Relaxed structures from a DFT study of Zr substituting for Ni at the Σ5 (210)[001] symmetric tilt grain boundary in CsCl-type NiAl

They can include metastable forms and reference structures, such as a clean host or a free molecule. Learned potentials proposed many of the starting structures, and made any amorphous part.

A periodic cell (Al88Ni87Zr), relaxed in r2SCAN with the first 24 atoms held:
176
Lattice="5.7275 6.4036 0 -5.7275 6.4036 0 0 0 28.8485" pbc="T T T"
Al -2.148 4.396 0.746
Al 0.716 4.396 0.746
Al 3.58 4.396 0.746
Al 0.716 10.8 0.746
Ni -3.58 6.177 1.605
Ni -0.716 6.177 1.605
Ni 2.148 6.177 1.605
Ni 5.012 6.177 1.605
Al 0.716 1.721 1.888
Al -2.148 8.125 1.888
Al 0.716 8.125 1.888
Al 3.58 8.125 1.888
Ni -2.148 4.043 27.233
Ni 0.716 4.044 27.233
Ni 3.58 4.043 27.233
Ni 0.716 10.447 27.233
Al -0.716 2.226 28.099
Al -3.58 8.63 28.099
Al -0.716 8.63 28.099
Al 2.148 8.63 28.099
Ni -5.012 6.721 28.502
Ni -2.148 6.721 28.502
Ni 0.716 6.721 28.502
Ni 3.58 6.721 28.502
Ni -0.716 3.608 2.625
Ni 2.147 3.61 2.627
Ni -0.715 10.012 2.626
Ni 2.15 10.013 2.627
Al -2.146 5.522 3.374
Al 0.715 5.522 3.374
Al 3.579 5.522 3.374
Al 0.717 11.926 3.374
Ni -0.716 1.091 3.914
Ni -3.576 7.499 3.907
Ni -0.716 7.5 3.91
Ni 2.143 7.498 3.908
Al -2.148 9.372 4.548
Al 0.716 9.372 4.548
Al -2.149 2.962 4.55
Al 0.717 2.962 4.55
Ni -0.716 4.846 5.237
Ni -3.574 4.853 5.241
Ni 2.141 4.853 5.241
Ni -0.716 11.261 5.242
Al -5.006 6.787 5.839
Al -2.141 6.786 5.839
Al 0.707 6.786 5.839
Al 3.572 6.787 5.839
Ni -0.717 2.279 6.442
Ni -3.573 8.686 6.436
Ni -0.716 8.702 6.443
Ni 2.139 8.686 6.436
Al -2.148 4.197 7.135
Al 0.714 4.197 7.135
Al 3.574 4.209 7.129
Al 0.719 10.612 7.129
Ni 5.01 6.134 7.747
Ni -3.561 6.127 7.759
Ni -0.718 6.115 7.768
Ni 2.126 6.126 7.759
Al 0.723 1.649 8.364
Al -2.125 8.056 8.364
Al 0.69 8.056 8.364
Al 3.569 8.052 8.364
Ni -0.718 3.558 9.041
Ni 2.151 3.568 9.04
Ni -0.718 9.983 9.04
Ni 2.14 9.972 9.039
Al -2.147 5.466 9.703
Al 0.711 5.467 9.704
Al 3.566 5.465 9.654
Al 0.725 11.868 9.654
Ni -3.521 7.436 10.231
Ni 2.085 7.436 10.231
Ni -0.719 1 10.257
Ni -0.718 7.379 10.335
Al -2.142 2.922 10.924
Al 0.705 2.922 10.924
Al -2.146 9.308 10.948
Al 0.709 9.308 10.948
Ni -0.719 11.216 11.633
Ni -3.585 4.76 11.669
Ni -0.719 4.805 11.674
Ni 2.148 4.76 11.671
Al 3.465 6.749 11.997
Al -4.902 6.75 11.995
Al -2.158 6.73 12.269
Al 0.721 6.73 12.269
Ni -0.719 2.268 12.837
Ni -3.656 8.621 12.8
Ni -0.719 8.612 12.795
Ni 2.218 8.621 12.799
Al 3.538 3.964 13.622
Al -2.159 4.155 13.645
Al 0.72 4.155 13.646
Al 0.752 10.366 13.619
Ni -3.708 6.041 14.047
Ni 2.269 6.042 14.048
Ni -0.719 6.056 14.101
Zr 5.012 6.36 14.144
Al -3.643 8.38 15.179
Al -0.721 8.354 15.197
Al 2.2 8.38 15.179
Al -0.722 2.347 15.366
Ni -2.232 6.621 16.036
Ni 0.79 6.621 16.037
Ni 3.593 6.662 16.149
Ni -5.035 6.664 16.151
Al -3.629 4.672 16.297
Al 2.186 4.671 16.299
Al -0.721 4.771 16.401
Al -0.721 11.018 16.478
Ni -2.167 9.151 17.087
Ni 0.724 9.151 17.088
Ni -2.21 2.827 17.167
Ni 0.766 2.826 17.168
Al -0.721 7.244 17.814
Al -0.722 0.908 17.909
Al -3.556 7.282 17.899
Al 2.116 7.282 17.898
Ni -2.183 5.295 18.383
Ni 0.742 5.295 18.383
Ni 3.565 5.308 18.407
Ni 0.722 11.713 18.407
Al -0.72 9.815 19.035
Al -0.72 3.443 19.055
Al 2.175 3.423 19.067
Al 2.112 9.826 19.067
Ni 0.72 1.542 19.74
Ni -2.123 7.915 19.736
Ni 0.683 7.915 19.735
Ni 3.568 7.946 19.741
Al -3.583 5.984 20.347
Al -0.719 5.968 20.323
Al 2.144 5.984 20.346
Al 5.008 5.987 20.34
Ni -2.159 4.072 20.952
Ni 0.72 4.072 20.952
Ni 3.589 4.078 20.959
Ni 0.701 10.482 20.959
Al -0.718 2.144 21.635
Al -3.572 8.542 21.633
Al -0.718 8.542 21.641
Al 2.134 8.541 21.633
Ni -5.013 6.609 22.267
Ni -2.145 6.596 22.266
Ni 0.709 6.596 22.266
Ni 3.576 6.609 22.267
Al -3.584 4.684 22.888
Al -0.718 4.678 22.886
Al 2.148 4.683 22.888
Al -0.718 11.092 22.893
Ni -2.154 2.742 23.54
Ni 0.719 2.742 23.539
Ni -2.147 9.15 23.544
Ni 0.713 9.15 23.545
Al -0.717 0.842 24.184
Al -3.578 7.243 24.184
Al -0.717 7.242 24.185
Al 2.144 7.243 24.184
Ni -2.149 5.329 24.814
Ni 0.716 5.329 24.813
Ni 3.578 5.332 24.817
Ni 0.715 11.736 24.817
Al -0.717 3.397 25.407
Al 2.147 3.398 25.409
Al -0.717 9.803 25.41
Al 2.147 9.802 25.409
Ni 0.716 1.508 26.116
Ni -2.147 7.914 26.117
Ni 0.714 7.914 26.117
Ni 3.579 7.912 26.116
Al -3.579 5.968 26.739
Al -0.716 5.968 26.738
Al 2.147 5.969 26.74
Al 5.012 5.969 26.74

A periodic cell (Al88Ni87Zr), relaxed in r2SCAN with the first 24 atoms held:
176
Lattice="5.7275 6.4036 0 -5.7275 6.4036 0 0 0 28.8485" pbc="T T T"
Al -2.148 4.396 0.746
Al 0.716 4.396 0.746
Al 3.58 4.396 0.746
Al 0.716 10.8 0.746
Ni -3.58 6.177 1.605
Ni -0.716 6.177 1.605
Ni 2.148 6.177 1.605
Ni 5.012 6.177 1.605
Al 0.716 1.721 1.888
Al -2.148 8.125 1.888
Al 0.716 8.125 1.888
Al 3.58 8.125 1.888
Ni -2.148 4.043 27.233
Ni 0.716 4.044 27.233
Ni 3.58 4.043 27.233
Ni 0.716 10.447 27.233
Al -0.716 2.226 28.099
Al -3.58 8.63 28.099
Al -0.716 8.63 28.099
Al 2.148 8.63 28.099
Ni -5.012 6.721 28.502
Ni -2.148 6.721 28.502
Ni 0.716 6.721 28.502
Ni 3.58 6.721 28.502
Ni -0.715 3.609 2.634
Ni 2.149 3.611 2.632
Ni -0.716 10.015 2.632
Ni 2.147 10.012 2.634
Al -2.148 5.524 3.384
Al 0.714 5.527 3.382
Al 3.58 5.53 3.379
Al 0.718 11.93 3.382
Ni -0.712 1.102 3.915
Ni -3.576 7.503 3.915
Ni -0.721 7.504 3.915
Ni 2.143 7.505 3.915
Al -2.149 2.97 4.566
Al 0.723 2.972 4.564
Al -2.148 9.377 4.564
Al 0.708 9.376 4.564
Ni 2.151 4.87 5.25
Ni -3.583 4.855 5.257
Ni -0.714 4.855 5.258
Ni -0.721 11.274 5.25
Al 3.578 6.81 5.846
Al -5.006 6.799 5.855
Al -2.149 6.792 5.859
Al 0.708 6.8 5.854
Ni -0.702 2.303 6.462
Ni -3.569 8.698 6.468
Ni -0.729 8.698 6.468
Ni 2.131 8.707 6.463
Al -2.15 4.219 7.155
Al 0.732 4.222 7.152
Al 3.578 4.223 7.156
Al 0.696 10.626 7.152
Ni -3.584 6.135 7.791
Ni -0.716 6.135 7.79
Ni 2.152 6.17 7.769
Ni 5.003 6.17 7.769
Al 0.732 1.665 8.405
Al -2.151 8.054 8.418
Al 0.694 8.069 8.405
Al 3.577 8.099 8.371
Ni -0.687 3.599 9.061
Ni 2.166 3.582 9.082
Ni -0.741 9.985 9.082
Ni 2.113 10.001 9.06
Al -2.151 5.484 9.716
Al 0.749 5.503 9.691
Al 3.577 5.505 9.698
Al 0.677 11.906 9.692
Ni -0.759 1.069 10.282
Ni 2.184 7.472 10.282
Ni -3.574 7.374 10.36
Ni -0.729 7.374 10.36
Al -2.151 2.996 10.931
Al 0.743 2.912 10.957
Al -2.152 9.282 10.991
Al 0.681 9.316 10.957
Ni -3.656 4.84 11.623
Ni -0.647 4.841 11.624
Ni 2.191 4.802 11.647
Ni -0.767 11.203 11.648
Al -5.135 6.793 12.164
Al 0.831 6.794 12.165
Al 3.576 6.773 12.249
Al -2.153 6.661 12.337
Ni -0.777 2.323 12.778
Ni 2.202 8.728 12.778
Ni -3.568 8.553 12.868
Ni -0.738 8.554 12.867
Al 0.767 4.045 13.523
Al 0.657 10.449 13.523
Al 3.575 4.057 13.645
Al -2.152 4.23 13.657
Ni -3.957 5.993 13.974
Ni -0.347 5.992 13.973
Ni 2.196 6.006 14.068
Ni 4.955 6.006 14.068
Al -0.789 1.98 15.146
Al 2.212 8.385 15.146
Al 1.863 2.336 15.22
Al -0.439 8.739 15.22
Zr -2.152 6.711 15.412
Ni -5.032 6.686 16.033
Ni 0.729 6.686 16.032
Ni 3.576 6.651 16.056
Al -3.695 4.606 16.304
Al -0.609 4.606 16.304
Al 2.159 4.747 16.385
Al -0.735 11.151 16.386
Ni -2.153 9.201 17.021
Ni -2.152 2.803 17.078
Ni 0.658 2.787 17.177
Ni 0.764 9.191 17.177
Al -3.586 7.292 17.828
Al -0.716 7.292 17.827
Al -0.734 0.87 17.855
Al 2.157 7.274 17.855
Ni -2.151 5.312 18.21
Ni 0.687 5.302 18.364
Ni 3.576 5.301 18.381
Ni 0.739 11.706 18.364
Al 2.149 3.434 19.028
Al -0.724 9.838 19.027
Al -0.75 3.438 19.051
Al 2.175 9.841 19.05
Ni 0.717 1.541 19.702
Ni -2.151 7.938 19.704
Ni 0.709 7.945 19.702
Ni 3.576 7.924 19.738
Al -3.566 5.988 20.293
Al -0.734 5.988 20.293
Al 2.135 5.986 20.318
Al 5.019 5.987 20.318
Ni 0.702 4.087 20.936
Ni 3.578 4.086 20.929
Ni 0.726 10.491 20.936
Ni -2.15 4.081 20.963
Al -0.713 2.142 21.621
Al 2.141 8.545 21.621
Al -3.58 8.55 21.609
Al -0.719 8.55 21.609
Ni -5.003 6.606 22.241
Ni -2.149 6.598 22.242
Ni 0.704 6.607 22.241
Ni 3.578 6.606 22.252
Al -3.583 4.686 22.88
Al -0.715 4.686 22.88
Al 2.145 4.687 22.87
Al -0.716 11.09 22.87
Ni -2.149 2.74 23.538
Ni 0.718 2.745 23.531
Ni 0.711 9.149 23.531
Ni -2.149 9.15 23.521
Al -0.712 0.839 24.17
Al -3.577 7.245 24.17
Al -0.72 7.245 24.17
Al 2.142 7.243 24.17
Ni -2.148 5.331 24.808
Ni 0.715 5.332 24.808
Ni 3.579 5.335 24.802
Ni 0.715 11.735 24.807
Al -0.715 3.399 25.404
Al 2.149 3.4 25.4
Al -0.719 9.804 25.4
Al 2.146 9.803 25.404
Ni 0.718 1.509 26.109
Ni -2.148 7.913 26.111
Ni 0.714 7.914 26.109
Ni 3.579 7.914 26.104
Al -3.58 5.969 26.734
Al -0.716 5.97 26.734
Al 2.148 5.97 26.733
Al 5.011 5.97 26.733

A periodic cell (Al88Ni87Zr), relaxed in r2SCAN with the first 24 atoms held:
176
Lattice="5.7275 6.4036 0 -5.7275 6.4036 0 0 0 28.8485" pbc="T T T"
Al -2.148 4.396 0.746
Al 0.716 4.396 0.746
Al 3.58 4.396 0.746
Al 0.716 10.8 0.746
Ni -3.58 6.177 1.605
Ni -0.716 6.177 1.605
Ni 2.148 6.177 1.605
Ni 5.012 6.177 1.605
Al 0.716 1.721 1.888
Al -2.148 8.125 1.888
Al 0.716 8.125 1.888
Al 3.58 8.125 1.888
Ni -2.148 4.043 27.233
Ni 0.716 4.044 27.233
Ni 3.58 4.043 27.233
Ni 0.716 10.447 27.233
Al -0.716 2.226 28.099
Al -3.58 8.63 28.099
Al -0.716 8.63 28.099
Al 2.148 8.63 28.099
Ni -5.012 6.721 28.502
Ni -2.148 6.721 28.502
Ni 0.716 6.721 28.502
Ni 3.58 6.721 28.502
Ni -0.716 3.612 2.632
Ni 2.146 3.613 2.637
Ni -0.716 10.015 2.638
Ni 2.15 10.017 2.636
Al -2.147 5.534 3.378
Al 0.713 5.534 3.378
Al 3.576 5.53 3.375
Al 0.719 11.934 3.375
Ni -0.717 1.104 3.91
Ni -3.578 7.514 3.91
Ni -0.717 7.518 3.915
Ni 2.144 7.514 3.911
Al -2.144 2.978 4.566
Al 0.71 2.978 4.565
Al -2.153 9.383 4.569
Al 0.719 9.383 4.569
Ni -3.57 4.873 5.244
Ni -0.718 4.874 5.244
Ni 2.135 4.872 5.243
Ni -0.717 11.275 5.229
Al -5.008 6.814 5.835
Al -2.143 6.819 5.85
Al 0.706 6.819 5.849
Al 3.572 6.815 5.835
Ni -0.718 2.297 6.477
Ni -3.597 8.71 6.471
Ni -0.718 8.729 6.485
Ni 2.16 8.709 6.473
Al -2.134 4.24 7.149
Al 0.696 4.241 7.147
Al 3.57 4.239 7.125
Al 0.721 10.641 7.129
Ni -3.582 6.176 7.748
Ni 2.143 6.177 7.744
Ni 5.009 6.18 7.716
Ni -0.718 6.17 7.785
Al 0.694 1.691 8.438
Al -2.162 8.072 8.403
Al 0.724 8.073 8.405
Al 3.595 8.095 8.44
Ni 2.122 3.626 9.017
Ni -0.724 10.036 9.035
Ni 2.169 10.027 9.022
Ni -0.719 3.628 9.11
Al 3.565 5.56 9.623
Al 0.719 11.959 9.629
Al -2.171 5.548 9.722
Al 0.733 5.551 9.721
Ni -3.643 7.425 10.396
Ni -0.719 7.398 10.371
Ni 2.205 7.429 10.407
Ni -0.72 1.06 10.493
Al -2.189 9.29 10.823
Al 0.743 9.296 10.825
Al -2.185 3.054 10.99
Al 0.75 3.054 10.981
Ni -0.717 4.934 11.675
Ni -3.672 4.975 11.663
Ni 2.23 4.983 11.662
Zr -0.734 11.324 11.988
Al -2.162 6.862 12.355
Al 0.72 6.863 12.366
Al -4.874 7.162 12.514
Al 3.445 7.185 12.528
Ni -0.696 2.501 12.829
Ni -0.728 8.816 12.814
Ni -3.378 9.005 12.825
Ni 1.921 9.001 12.826
Al -2.164 4.181 13.686
Al 0.728 4.202 13.696
Ni -3.641 5.973 14.114
Ni 2.22 5.978 14.111
Ni -0.732 6.056 14.088
Ni 5.014 6.109 14.184
Al 3.576 4.04 14.29
Al 0.712 10.449 14.282
Al -3.629 8.314 15.147
Al 2.191 8.316 15.15
Al -0.719 1.989 15.229
Al -0.716 8.243 15.164
Ni -2.17 6.545 16.049
Ni 0.733 6.539 16.041
Ni -4.96 6.575 16.098
Ni 3.527 6.574 16.096
Al -0.72 4.62 16.364
Al -3.531 4.643 16.468
Al 2.096 4.644 16.472
Al -0.717 11.135 16.554
Ni -2.139 9.178 16.96
Ni 0.702 9.178 16.963
Ni -2.152 2.725 17.119
Ni 0.714 2.726 17.119
Al -0.716 7.245 17.819
Al -0.718 0.828 17.851
Al -3.541 7.255 17.856
Al 2.105 7.253 17.853
Ni -2.124 5.266 18.415
Ni 0.689 5.265 18.414
Ni 3.547 5.297 18.451
Ni 0.747 11.7 18.451
Al -0.718 3.367 19.041
Al 2.164 3.374 19.026
Al -0.717 9.785 19.008
Al 2.129 9.777 19.026
Ni 0.735 1.484 19.713
Ni -2.122 7.887 19.737
Ni 0.689 7.887 19.736
Ni 3.557 7.887 19.712
Al -0.717 5.947 20.348
Al 5.011 5.959 20.345
Al -3.562 5.955 20.351
Al 2.128 5.954 20.35
Ni -2.15 4.029 20.937
Ni 0.716 4.029 20.937
Ni 3.581 4.045 20.931
Ni 0.714 10.448 20.931
Al -0.717 2.106 21.617
Al -3.573 8.516 21.623
Al -0.716 8.523 21.634
Al 2.14 8.516 21.623
Ni -5.007 6.584 22.263
Ni -2.143 6.58 22.281
Ni 0.711 6.579 22.281
Ni 3.574 6.584 22.263
Al -3.581 4.66 22.878
Al -0.716 4.655 22.878
Al 2.149 4.66 22.878
Al -0.716 11.069 22.877
Ni -2.147 2.726 23.529
Ni 0.715 2.726 23.529
Ni -2.149 9.136 23.537
Ni 0.717 9.136 23.537
Al -0.716 0.826 24.179
Al -3.581 7.232 24.184
Al -0.716 7.234 24.189
Al 2.15 7.232 24.184
Ni -2.148 5.32 24.805
Ni 0.716 5.32 24.805
Ni 3.58 5.317 24.81
Ni 0.716 11.72 24.809
Al -0.716 3.388 25.404
Al 2.146 3.39 25.405
Al -0.716 9.794 25.407
Al 2.15 9.793 25.405
Ni 0.715 1.503 26.115
Ni -2.149 7.909 26.117
Ni 0.717 7.908 26.117
Ni 3.581 7.906 26.115
Al -3.58 5.964 26.736
Al -0.716 5.965 26.736
Al 2.148 5.964 26.736
Al 5.012 5.964 26.736

A periodic cell (Al88Ni87Zr), relaxed in r2SCAN with the first 24 atoms held:
176
Lattice="5.7275 6.4036 0 -5.7275 6.4036 0 0 0 28.8485" pbc="T T T"
Al -2.148 4.396 0.746
Al 0.716 4.396 0.746
Al 3.58 4.396 0.746
Al 0.716 10.8 0.746
Ni -3.58 6.177 1.605
Ni -0.716 6.177 1.605
Ni 2.148 6.177 1.605
Ni 5.012 6.177 1.605
Al 0.716 1.721 1.888
Al -2.148 8.125 1.888
Al 0.716 8.125 1.888
Al 3.58 8.125 1.888
Ni -2.148 4.043 27.233
Ni 0.716 4.044 27.233
Ni 3.58 4.043 27.233
Ni 0.716 10.447 27.233
Al -0.716 2.226 28.099
Al -3.58 8.63 28.099
Al -0.716 8.63 28.099
Al 2.148 8.63 28.099
Ni -5.012 6.721 28.502
Ni -2.148 6.721 28.502
Ni 0.716 6.721 28.502
Ni 3.58 6.721 28.502
Ni -0.715 3.598 2.626
Ni 2.148 3.601 2.626
Ni -0.716 10.004 2.626
Ni 2.149 10.005 2.626
Al -2.146 5.505 3.371
Al 0.714 5.505 3.371
Al 3.58 5.506 3.369
Al 0.716 11.91 3.369
Ni -0.717 1.073 3.908
Ni -3.581 7.476 3.914
Ni -0.716 7.474 3.916
Ni 2.148 7.476 3.914
Al -2.148 2.938 4.548
Al 0.715 2.938 4.548
Al -2.15 9.339 4.544
Al 0.717 9.339 4.544
Ni -3.581 4.82 5.231
Ni -0.716 4.818 5.241
Ni 2.148 4.82 5.231
Ni -0.717 11.223 5.227
Al -5.019 6.749 5.835
Al -2.152 6.741 5.84
Al 0.719 6.741 5.84
Al 3.584 6.749 5.836
Ni -0.717 2.247 6.439
Ni -3.581 8.64 6.439
Ni -0.717 8.634 6.428
Ni 2.147 8.64 6.44
Al -2.153 4.151 7.125
Al 0.718 4.151 7.125
Al 3.58 4.152 7.111
Al 0.712 10.556 7.111
Ni -3.606 6.065 7.752
Ni -0.718 6.065 7.761
Ni 2.17 6.065 7.753
Ni 5.01 6.067 7.761
Al 0.701 1.59 8.37
Al -2.148 7.968 8.363
Al 0.711 7.968 8.364
Al 3.59 7.993 8.37
Ni -0.718 3.509 9.038
Ni 2.175 3.49 9.005
Ni -0.719 9.89 8.972
Ni 2.116 9.893 9.005
Al -2.185 5.376 9.648
Al 0.748 5.376 9.649
Al 3.607 5.4 9.7
Al 0.684 11.804 9.7
Ni -0.718 0.933 10.322
Ni -3.613 7.335 10.257
Ni -0.72 7.265 10.309
Ni 2.176 7.334 10.258
Al -2.176 2.853 10.917
Al 0.738 2.853 10.917
Al -2.119 9.222 10.872
Al 0.68 9.222 10.871
Ni -0.721 4.697 11.585
Ni -3.705 4.671 11.652
Ni 2.268 4.671 11.654
Ni -0.718 11.102 11.767
Al -2.261 6.502 12.076
Al 0.822 6.5 12.076
Al -5.01 6.713 12.253
Al 3.572 6.712 12.255
Ni -0.719 2.24 12.771
Ni -3.523 8.619 12.77
Ni 2.083 8.618 12.769
Zr -0.718 8.384 13.231
Al -2.187 4.051 13.593
Al 0.749 4.051 13.594
Al 3.516 4.325 13.802
Al 0.775 10.729 13.801
Ni -0.72 5.89 13.973
Ni -3.426 6.163 14.074
Ni 1.987 6.162 14.075
Ni 5.011 6.199 14.095
Al -0.719 2.071 15.164
Al -3.499 8.52 15.168
Al 2.059 8.519 15.168
Al -0.72 8.859 15.734
Ni -4.961 6.732 16.004
Ni 3.524 6.732 16.002
Ni -2.007 6.826 15.984
Ni 0.566 6.827 15.982
Al -3.508 4.836 16.31
Al -0.72 4.756 16.266
Al 2.069 4.837 16.309
Al -0.719 11.315 16.504
Ni -2.133 2.872 17.052
Ni 0.692 2.872 17.052
Ni -2.339 9.386 17.255
Ni 0.899 9.385 17.256
Al -0.719 0.936 17.801
Al -3.558 7.354 17.809
Al 2.12 7.353 17.807
Al -0.719 7.399 17.916
Ni -2.096 5.389 18.32
Ni 0.659 5.389 18.32
Ni 3.494 5.404 18.401
Ni 0.796 11.807 18.401
Al -0.718 3.483 19.021
Al -0.719 9.946 19.044
Al 2.056 3.526 19.101
Al 2.234 9.93 19.101
Ni 0.702 1.561 19.698
Ni 3.588 7.965 19.696
Ni -2.175 8.052 19.723
Ni 0.738 8.053 19.722
Al 5.009 6.039 20.309
Al -3.544 6.062 20.322
Al -0.718 6.074 20.317
Al 2.108 6.063 20.322
Ni 3.554 4.156 20.949
Ni 0.738 10.56 20.948
Ni -2.107 4.146 20.975
Ni 0.672 4.146 20.976
Al -0.718 2.182 21.616
Al -3.599 8.604 21.625
Al -0.717 8.62 21.614
Al 2.164 8.604 21.625
Ni -5.011 6.644 22.248
Ni 3.576 6.644 22.248
Ni -2.143 6.675 22.251
Ni 0.708 6.674 22.251
Al -3.569 4.735 22.885
Al -0.717 4.742 22.904
Al 2.135 4.735 22.885
Al -0.717 11.132 22.877
Ni -2.143 2.779 23.537
Ni 0.71 2.778 23.538
Ni -2.154 9.192 23.527
Ni 0.721 9.192 23.527
Al -0.717 0.867 24.173
Al -3.58 7.277 24.175
Al -0.717 7.286 24.179
Al 2.147 7.277 24.175
Ni -2.149 5.366 24.823
Ni 0.716 5.366 24.823
Ni 3.578 5.355 24.81
Ni 0.716 11.759 24.809
Al -0.716 3.422 25.407
Al 2.147 3.421 25.403
Al -0.716 9.822 25.401
Al 2.148 9.824 25.404
Ni 0.715 1.525 26.108
Ni -2.149 7.927 26.116
Ni 0.716 7.927 26.116
Ni 3.58 7.928 26.108
Al -3.582 5.978 26.738
Al -0.716 5.979 26.741
Al 2.15 5.979 26.738
Al 5.012 5.978 26.735

A periodic cell (Al88Ni87Zr), relaxed in r2SCAN with the first 24 atoms held:
176
Lattice="5.7275 6.4036 0 -5.7275 6.4036 0 0 0 28.8485" pbc="T T T"
Al -2.148 4.396 0.746
Al 0.716 4.396 0.746
Al 3.58 4.396 0.746
Al 0.716 10.8 0.746
Ni -3.58 6.177 1.605
Ni -0.716 6.177 1.605
Ni 2.148 6.177 1.605
Ni 5.012 6.177 1.605
Al 0.716 1.721 1.888
Al -2.148 8.125 1.888
Al 0.716 8.125 1.888
Al 3.58 8.125 1.888
Ni -2.148 4.043 27.233
Ni 0.716 4.044 27.233
Ni 3.58 4.043 27.233
Ni 0.716 10.447 27.233
Al -0.716 2.226 28.099
Al -3.58 8.63 28.099
Al -0.716 8.63 28.099
Al 2.148 8.63 28.099
Ni -5.012 6.721 28.502
Ni -2.148 6.721 28.502
Ni 0.716 6.721 28.502
Ni 3.58 6.721 28.502
Ni -0.719 3.619 2.626
Ni 2.145 3.619 2.631
Ni -0.712 10.022 2.63
Ni 2.151 10.023 2.626
Al 0.714 5.548 3.377
Al 3.58 5.544 3.378
Al -2.148 5.552 3.374
Al 0.718 11.951 3.377
Ni -0.721 1.124 3.911
Ni -3.586 7.534 3.913
Ni -0.712 7.534 3.912
Ni 2.152 7.527 3.91
Al -2.149 3.005 4.563
Al 0.701 3.006 4.561
Al -2.148 9.409 4.559
Al 0.729 9.409 4.56
Ni -3.569 4.916 5.244
Ni -0.728 4.916 5.244
Ni 2.138 4.898 5.239
Ni -0.707 11.302 5.239
Al 0.718 6.85 5.848
Al -5.017 6.85 5.848
Al -2.149 6.863 5.843
Al 3.578 6.837 5.855
Ni -0.734 2.34 6.471
Ni 2.162 8.744 6.471
Ni -3.599 8.767 6.452
Ni -0.7 8.766 6.452
Al 0.68 4.292 7.134
Al 3.578 4.296 7.127
Al 0.747 10.695 7.135
Al -2.15 4.289 7.15
Ni -3.575 6.25 7.774
Ni -0.725 6.25 7.774
Ni 2.133 6.213 7.782
Ni 5.022 6.213 7.782
Al 0.693 1.746 8.401
Al 0.733 8.149 8.402
Al 3.577 8.126 8.437
Al -2.151 8.176 8.357
Ni 2.101 3.713 8.996
Ni -0.675 10.117 8.996
Ni -0.757 3.669 9.075
Ni 2.182 10.072 9.076
Al -4.981 5.595 9.709
Al -2.151 5.592 9.707
Al 0.679 5.595 9.709
Al 3.576 5.62 9.691
Ni -3.55 7.546 10.278
Ni -0.754 7.545 10.278
Ni -0.692 1.069 10.403
Ni 2.117 7.472 10.404
Al -2.152 9.533 10.781
Al 0.704 3.055 10.887
Al 0.719 9.458 10.888
Al -2.152 2.946 11.016
Ni 2.162 5.005 11.64
Ni -0.737 11.409 11.64
Ni -3.527 4.867 11.654
Ni -0.778 4.866 11.655
Al -4.86 6.859 12.246
Al 0.556 6.858 12.246
Al -2.151 6.88 12.278
Al 3.575 6.914 12.414
Ni 2.246 2.526 12.588
Ni -0.824 8.931 12.588
Ni -0.523 2.307 12.844
Ni 1.943 8.71 12.847
Al 0.73 4.209 13.518
Al 0.694 10.615 13.518
Al -2.152 3.976 13.628
Al 3.576 4.333 13.795
Ni 1.93 6.202 14.046
Ni 5.221 6.203 14.044
Ni -3.481 5.922 14.087
Ni -0.82 5.92 14.088
Al -3.783 8.316 14.757
Al -0.505 8.313 14.754
Al -0.769 1.952 15.229
Al 2.202 8.354 15.23
Ni 3.578 6.395 15.947
Ni -2.148 6.732 16.029
Al 1.844 4.796 16.114
Ni -4.813 6.718 16.065
Ni 0.517 6.717 16.069
Al -0.412 11.202 16.111
Al -3.498 4.648 16.346
Al -0.799 4.647 16.346
Zr -2.144 9.219 16.861
Ni -2.149 2.716 17.106
Ni 0.725 2.768 17.054
Ni 0.704 9.172 17.053
Al 2.151 7.175 17.787
Al 5.007 7.175 17.786
Al -3.613 7.125 17.978
Al -0.684 7.121 17.98
Ni 0.749 5.183 18.338
Ni 3.58 5.183 18.323
Ni 0.682 11.587 18.336
Ni -2.15 5.192 18.401
Al -0.716 3.316 19.041
Al 2.145 9.719 19.041
Al 2.088 3.313 19.151
Al -0.657 9.717 19.153
Ni 3.579 7.798 19.685
Ni 0.66 1.39 19.78
Ni -2.148 7.837 19.764
Ni 0.77 7.793 19.781
Al 2.157 5.862 20.321
Al 5.001 5.862 20.322
Al -3.585 5.867 20.36
Al -0.713 5.867 20.361
Ni -2.148 3.966 20.965
Ni 0.687 3.974 20.994
Ni -2.149 10.368 20.997
Ni 0.744 10.377 20.995
Al -0.741 2.043 21.645
Al 2.172 8.447 21.645
Al -3.597 8.448 21.657
Al -0.701 8.448 21.657
Ni -5.028 6.513 22.282
Ni -2.148 6.542 22.276
Ni 0.732 6.512 22.283
Ni 3.579 6.494 22.26
Al -3.569 4.615 22.902
Al -0.727 4.615 22.902
Al 2.143 4.601 22.901
Al -0.712 11.005 22.901
Ni -2.148 2.682 23.564
Ni 0.701 2.677 23.553
Ni -2.148 9.078 23.565
Ni 0.73 9.082 23.553
Al -3.586 7.191 24.19
Al -0.709 7.192 24.191
Al 2.156 7.185 24.189
Al 5.003 7.185 24.19
Ni -2.148 5.298 24.821
Ni 0.716 5.29 24.817
Ni 3.579 5.278 24.815
Ni 0.716 11.693 24.818
Al -0.717 3.368 25.418
Al 2.145 3.362 25.417
Al -0.713 9.766 25.417
Al 2.149 9.772 25.418
Ni 0.713 1.487 26.113
Ni -2.148 7.887 26.113
Ni 0.719 7.891 26.114
Ni 3.58 7.893 26.117
Al -3.581 5.955 26.744
Al -0.714 5.955 26.744
Al 2.15 5.954 26.741
Al 5.01 5.954 26.741
